Relaxed structures: Fd-3m ZrW2(111) on R-3m CsICl2(01-12)

4 cells of ZrW2(111) on 3 of CsICl2(01-12), with [10-1] along [01-1-1]; the film is strained by +1.2% and +0.4% in the plane and −0.5% along its normal. The learned potential PET-MAD placed the film on the substrate, for up to three pairs of terminations. DFT then relaxed up to 6 Å on each side of the interface, with the rest of the substrate held and the rest of the film rigid, and the same atoms of each slab alone.

The interface (30 Cl, 15 Cs, 15 I, 48 W and 24 Zr atoms), relaxed in r2SCAN+rVV10:
132
Lattice="5.4435 0 0 0 18.7087 0 0 0 48" pbc="T T F"
Cl 1.218 3.114 7.29
Cl 1.218 9.35 7.29
Cl 1.218 15.586 7.29
I 4.774 3.12 8.956
I 4.774 9.356 8.956
I 4.774 15.592 8.956
Cs 2.05 0.005 9.123
Cs 2.05 6.242 9.123
Cs 2.05 12.478 9.123
Cl 2.854 3.122 10.706
Cl 2.854 9.359 10.706
Cl 2.854 15.595 10.706
Cl 4.806 0.005 11.418
Cl 4.806 6.242 11.418
Cl 4.806 12.478 11.418
I 2.892 0 13.119
Cs 0.171 3.118 13.119
I 2.892 6.236 13.119
Cs 0.171 9.354 13.119
I 2.892 12.473 13.119
Cs 0.171 15.591 13.119
Cl 0.978 0 14.807
Cl 0.978 6.236 14.807
Cl 0.978 12.473 14.807
Cl 2.935 3.118 15.482
Cl 2.935 9.354 15.482
Cl 2.935 15.591 15.482
Cs 3.743 0 17.17
I 1.021 3.118 17.17
Cs 3.743 6.236 17.17
I 1.021 9.354 17.17
Cs 3.743 12.473 17.17
I 1.021 15.591 17.17
Cl 4.551 3.118 18.858
Cl 4.551 9.354 18.858
Cl 4.551 15.591 18.858
Cl 1.063 0 19.533
Cl 1.063 6.236 19.533
Cl 1.063 12.473 19.533
I 4.593 0 21.221
Cs 1.871 3.118 21.221
I 4.593 6.236 21.221
Cs 1.871 9.354 21.221
I 4.593 12.473 21.221
Cs 1.871 15.591 21.221
Cl 2.606 12.428 22.817
Cl 2.691 6.217 22.932
Cl 2.727 0.097 22.959
Cl 4.785 15.565 23.616
Cl 0.339 3.016 24.442
Cl 0.965 9.309 24.568
Cs 5.304 12.435 24.755
Cs 0.1 18.455 24.939
Cs 5.412 6.236 25.022
I 2.911 2.144 27.165
Cl 0.308 14.639 27.219
I 2.893 8.469 27.414
I 2.937 17.163 27.483
Cl 0.197 4.058 27.872
Cl 0.204 11.416 27.906
W 2.929 0.614 29.547
W 0.218 14.693 29.512
W 1.628 2.879 29.644
W 4.212 2.888 29.648
W 4.361 7.644 29.707
W 1.486 7.664 29.734
W 0.187 5.44 29.823
W 2.941 10.015 29.77
W 1.627 12.292 29.75
W 4.233 12.306 29.765
W 1.516 16.891 29.857
W 4.341 16.864 29.854
Zr 0.204 0.604 31.136
Zr 2.921 5.293 31.19
Zr 0.214 9.963 31.302
Zr 2.93 14.623 31.261
W 0.202 3.727 31.791
W 2.93 8.409 31.839
W 0.213 13.066 31.822
W 2.929 17.748 31.831
Zr 2.925 2.151 32.302
Zr 0.203 6.849 32.432
Zr 2.932 11.519 32.42
Zr 0.208 16.166 32.431
W 0.205 2.155 33.992
W 1.569 4.486 34.001
W 4.283 4.484 34.003
W 2.926 6.824 34.014
W 1.57 9.174 34.034
W 4.29 9.174 34.032
W 0.208 11.51 34.031
W 1.57 13.851 34.016
W 4.29 13.851 34.018
W 2.929 16.192 34.044
W 1.564 18.535 34.008
W 4.292 18.534 34.007
Zr 2.928 2.155 35.658
Zr 0.206 6.832 35.658
Zr 2.928 11.509 35.658
Zr 0.206 16.186 35.658
W 0.207 0.595 36.211
W 2.929 5.272 36.211
W 0.207 9.949 36.211
W 2.929 14.627 36.211
Zr 0.207 3.711 36.749
Zr 2.929 8.389 36.749
Zr 0.207 13.066 36.749
Zr 2.929 17.743 36.749
W 1.566 1.37 38.4
W 4.298 1.371 38.403
W 2.932 3.715 38.4
W 1.576 6.048 38.403
W 4.288 6.048 38.4
W 0.21 8.392 38.4
W 1.566 10.725 38.4
W 4.298 10.725 38.403
W 2.932 13.07 38.4
W 1.576 15.402 38.403
W 4.288 15.402 38.4
W 0.21 17.747 38.4
Zr 0.215 3.71 39.973
Zr 2.937 8.387 39.973
Zr 0.215 13.064 39.973
Zr 2.937 17.741 39.973
W 2.934 2.147 40.454
W 0.213 6.824 40.454
W 2.934 11.501 40.454
W 0.213 16.178 40.454
Zr 0.214 0.591 40.95
Zr 2.935 5.268 40.95
Zr 0.214 9.945 40.95
Zr 2.935 14.623 40.95

The strained slab of Fd-3m ZrW2(111) alone (48 W and 24 Zr atoms), relaxed in r2SCAN+rVV10:
72
Lattice="5.4435 0 0 0 18.7087 0 0 0 25.6" pbc="T T F"
W 2.795 0.01 7.192
W 1.474 2.29 7.211
W 4.122 2.285 7.211
W 0.073 4.687 7.193
W 1.4 6.963 7.211
W 4.196 6.966 7.211
W 2.795 9.364 7.192
W 1.474 11.643 7.211
W 4.122 11.64 7.211
W 0.073 14.041 7.193
W 1.4 16.317 7.211
W 4.196 16.321 7.211
Zr 2.797 4.649 8.652
Zr 0.075 9.325 8.652
Zr 2.797 14.003 8.651
Zr 0.075 18.68 8.652
W 0.074 3.093 9.286
W 2.796 7.77 9.286
W 0.074 12.448 9.286
W 2.796 17.125 9.286
Zr 2.796 1.527 9.831
Zr 0.075 6.204 9.831
Zr 2.797 10.881 9.831
Zr 0.075 15.558 9.831
W 0.074 1.524 11.464
W 1.441 3.869 11.464
W 4.151 3.869 11.463
W 2.796 6.201 11.464
W 1.429 8.546 11.463
W 4.163 8.547 11.463
W 0.074 10.878 11.464
W 1.441 13.224 11.463
W 4.151 13.223 11.463
W 2.796 15.556 11.464
W 1.429 17.901 11.463
W 4.163 17.901 11.463
Zr 2.795 1.527 13.105
Zr 0.074 6.205 13.105
Zr 2.795 10.882 13.105
Zr 0.074 15.559 13.105
W 2.797 4.645 13.658
W 0.075 9.322 13.658
W 2.797 13.999 13.658
W 0.075 18.677 13.658
Zr 0.075 3.084 14.196
Zr 2.797 7.761 14.196
Zr 0.075 12.438 14.196
Zr 2.797 17.116 14.196
W 1.434 0.743 15.847
W 4.166 0.744 15.85
W 2.8 3.088 15.847
W 1.444 5.421 15.85
W 4.156 5.42 15.847
W 0.078 7.765 15.847
W 1.434 10.098 15.847
W 4.166 10.098 15.85
W 2.8 12.442 15.847
W 1.444 14.775 15.85
W 4.156 14.775 15.847
W 0.078 17.12 15.847
Zr 0.083 3.083 17.42
Zr 2.805 7.76 17.42
Zr 0.083 12.437 17.42
Zr 2.805 17.114 17.42
W 2.802 1.519 17.901
W 0.081 6.197 17.901
W 2.802 10.874 17.901
W 0.081 15.551 17.901
Zr 2.803 4.641 18.396
Zr 0.082 9.318 18.396
Zr 2.803 13.995 18.396
Zr 0.082 18.673 18.396
